Relaxed surfaces of PbCoMnF6 (R3)

Miller indices refer to the conventional cell with roughly a = 5.7 Å, c = 14.4 Å. A slab's termination, or an adsorbate's site, needn't be the most stable one. Unless it was free, the lattice is the bulk crystal's, which may come from another functional.

A (01-12) slab (3 Co, 18 F, 3 Mn and 3 Pb atoms, net moment 6 μB), relaxed in r2SCAN with the first 9 atoms held:
27
Lattice="5.7309 0 0 0 5.7895 0 0 0 24.8881" pbc="T T F"
F 3.219 3.08 11.337
F 5.458 5.775 11.283
Pb 0 3.358 11.512
F 1.495 4.565 13.02
F 1.27 1.851 13.103
Co 2.865 3.102 13.349
Mn 0 0.248 13.377
F 4.509 4.295 13.408
F 4.108 1.501 13.605
F 0.452 0.254 7.345
F 2.782 2.715 7.296
Pb 2.708 0.454 7.355
F 4.037 4.917 9.023
Co 0.033 0.22 9.281
F 4.726 1.933 9.336
Mn 2.97 3.134 9.282
F 1.868 1.244 9.352
F 1.207 4.299 9.561
F 0.403 0.278 15.413
F 2.623 2.907 15.389
Pb 2.879 0.523 15.542
F 4.306 1.636 17.235
Co 0.035 0.187 17.383
Mn 2.836 3.199 17.421
F 4.199 4.728 17.374
F 1.607 1.508 17.507
F 1.399 4.584 17.722

A (01-12) slab (3 Co, 18 F, 3 Mn and 3 Pb atoms, net moment 6 μB), relaxed in r2SCAN with the first 9 atoms held:
27
Lattice="5.7309 0 0 0 5.7895 0 0 0 25.13" pbc="T T F"
F 4.361 1.612 11.283
F 4.135 4.687 11.366
Co 0 0.149 11.612
Mn 2.865 3.084 11.64
F 1.643 1.342 11.671
F 1.242 4.337 11.868
F 5.458 5.775 13.618
F 3.219 3.08 13.673
Pb 0 3.358 13.847
F 1.457 4.489 7.289
F 1.591 1.527 7.5
Mn 0.033 0.146 7.584
Co 2.848 3.146 7.6
F 4.18 4.609 7.592
F 4.249 1.62 7.725
Pb 2.87 0.477 9.51
F 0.344 0.126 9.61
F 2.619 2.877 9.586
F 1.223 1.924 15.421
Mn 5.711 0.258 15.669
Co 2.89 3.099 15.687
F 1.774 4.82 15.725
F 3.944 1.319 15.836
F 4.605 4.221 15.827
Pb 2.685 0.415 17.633
F 2.604 2.659 17.629
F 0.447 0.451 17.662

A (11-23) slab (5 Co, 30 F, 5 Mn and 5 Pb atoms, net moment 10 μB), relaxed in r2SCAN with the first 18 atoms held:
45
Lattice="5.7895 0 0 2.8364 9.5123 0 0 0 26.7121" pbc="T T F"
F 7.014 8.838 11.006
F 5.658 4.557 11.133
Pb 3.242 4.212 11.223
F 4.22 9.116 11.357
Co 2.985 0.836 11.657
F 4.448 2.215 11.946
F 1.734 2.384 12.117
F 2.964 6.557 12.141
Mn 5.92 3.414 12.909
F 4.178 4.505 13.46
F 2.822 0.224 13.587
Pb 3.242 9.392 13.677
F 7.174 4.783 13.81
Co 2.985 6.015 14.11
F 4.448 7.394 14.399
F 5.917 2.224 14.595
F 7.524 7.563 14.571
Mn 5.92 8.593 15.363
F 3.388 1.173 7.089
Mn 2.917 2.748 8.08
F 1.358 3.879 8.481
Pb 6.253 8.831 8.685
F 2.681 8.93 8.713
F 4.304 3.992 8.831
Co 5.91 5.21 9.262
F 7.359 6.507 9.415
F 4.578 6.65 9.515
F 2.977 1.474 9.708
Mn 3.023 7.735 10.403
F 1.306 0.159 15.894
Pb 6.257 4.997 16.129
F 2.852 5.389 16.058
F 4.295 0.517 16.158
Co 5.924 1.69 16.588
F 1.617 3.07 16.879
F 4.707 3.308 16.976
F 5.938 7.489 17.085
Mn 3.142 4.284 17.978
F 5.568 1.038 18.434
F 7.143 5.336 18.404
Pb 3.353 0.755 18.515
F 4.356 5.704 18.782
Co 5.917 6.76 18.93
F 3.218 2.83 19.361
F 6.357 8.302 19.885

A (01-15) slab (5 Co, 30 F, 5 Mn and 5 Pb atoms, net moment 10 μB), relaxed in r2SCAN with the first 16 atoms held:
45
Lattice="5.7309 0 0 2.8655 9.5391 0 0 0 26.5037" pbc="T T F"
Pb 5.731 7.203 11.053
Mn 5.731 3.593 11.412
F 7.001 5.16 11.849
F 5.458 9.486 11.878
F 4.108 4.629 12.154
Co 2.865 6.186 12.606
F 7.226 7.65 12.932
F 6.084 2.722 13.249
F 4.509 7.24 13.168
Pb 2.865 2.899 13.525
Mn 5.731 8.829 13.884
F 4.135 0.856 14.32
F 2.592 5.182 14.35
F 1.242 0.325 14.626
Co 5.731 1.883 15.077
F 4.361 3.346 15.404
F 5.507 3.972 6.887
Co 5.677 5.555 7.883
F 4.409 6.948 8.084
F 7.264 6.556 8.193
F 3.283 1.814 8.312
Pb 5.496 2.16 8.446
Mn 2.847 7.894 8.958
F 4.046 9.489 9.319
F 5.459 4.377 9.481
F 6.921 8.931 9.635
Co 2.79 0.983 10.07
F 1.554 2.456 10.623
F 4.457 2.087 10.674
F 3.199 7.027 10.79
F 1.59 2.977 15.731
F 6.071 8.074 15.8
Pb 2.815 8.051 15.924
Mn 2.881 4.551 16.344
F 4.206 6.149 16.654
F 5.434 0.907 16.83
F 7.137 5.829 16.969
Co 5.716 7.168 17.62
F 4.256 8.565 17.957
F 3.483 3.74 18.127
Pb 5.705 3.866 18.204
F 7.32 8.273 18.228
Mn 5.68 0.215 18.735
F 5.456 5.89 19.117
F 5.709 1.902 19.632

A (02-21) slab (10 Co, 60 F, 10 Mn and 10 Pb atoms, net moment 20 μB), relaxed in r2SCAN with the first 32 atoms held:
90
Lattice="10.0613 0 0 3.2643 10.9872 0 0 0 26.6439" pbc="T T F"
F 8.457 2.17 11.12
F 10.089 7.664 11.12
Mn 6.814 0.965 11.443
Mn 8.446 6.459 11.443
F 6.596 5.448 11.74
F 8.228 10.942 11.74
F 10.846 3.041 12.1
F 12.478 8.535 12.1
F 5.66 2.583 12.206
F 7.292 8.076 12.206
Co 5.068 4.473 12.657
Co 6.7 9.966 12.657
F 2.703 0.862 12.962
F 4.335 6.355 12.962
F 7.532 0.383 13.287
Pb 8.761 3.375 13.328
F 9.165 5.876 13.287
Pb 10.393 8.869 13.328
F 3.426 3.665 13.565
F 5.058 9.158 13.565
Mn 1.783 2.46 13.887
Mn 3.415 7.953 13.887
F 9.994 1.449 14.185
F 11.627 6.943 14.185
F 5.816 4.536 14.544
F 7.448 10.029 14.544
F 10.691 4.077 14.651
F 12.323 9.571 14.651
Co 8.466 0.474 15.101
Co 10.098 5.967 15.101
F 7.734 2.356 15.407
F 9.366 7.85 15.407
F 6.49 1.27 6.858
F 8.163 6.429 7.177
F 0.305 0.083 7.443
Co 4.971 1.71 7.857
F 4.222 3.461 7.88
F 5.866 8.893 7.928
Co 6.627 7.168 7.956
Pb 8.367 0.692 8.275
Pb 10.219 5.931 8.278
F 9.186 2.78 8.446
F 3.427 0.722 8.505
F 10.613 8.134 8.501
F 5.029 6.221 8.591
Mn 4.915 10.482 8.842
Mn 3.465 4.925 9.049
F 1.696 3.867 9.243
F 5.834 1.543 9.642
F 2.306 6.517 9.574
F 3.485 9.083 9.581
F 7.423 7.144 9.752
F 1.072 1.189 9.99
Co 11.727 8.454 10.14
Co 10.182 2.955 10.159
F 9.424 4.972 10.303
F 11.006 10.343 10.508
Pb 3.567 1.753 10.821
F 5.872 9.929 10.766
F 4.119 4.317 10.859
Pb 5.249 7.564 10.888
Pb 3.737 4.746 15.679
Pb 5.445 10.498 15.746
F 2.57 2.027 15.788
F 3.95 7.303 15.768
F 8.48 5.221 16.068
F 10.093 10.643 16.051
Mn 6.841 3.989 16.324
Mn 8.484 9.408 16.381
F 5.007 2.983 16.628
F 6.538 8.471 16.679
F 9.342 0.553 16.895
F 4.085 0.069 17.051
F 5.749 5.665 17.123
F 10.78 6.02 17.093
Co 5.008 7.491 17.435
Co 3.499 1.991 17.694
F 4.327 9.355 17.865
F 2.805 3.915 17.978
F 7.546 3.309 18.13
F 9.053 8.418 18.117
Pb 6.884 1.134 18.225
Pb 8.722 6.228 18.29
F 1.884 1.06 18.37
Mn 0.216 0.046 18.602
F 3.633 6.736 18.619
Mn 2.04 5.614 18.664
F 4.849 1.805 19.088
F 8.698 0.47 19.643
F 10.479 5.817 19.728
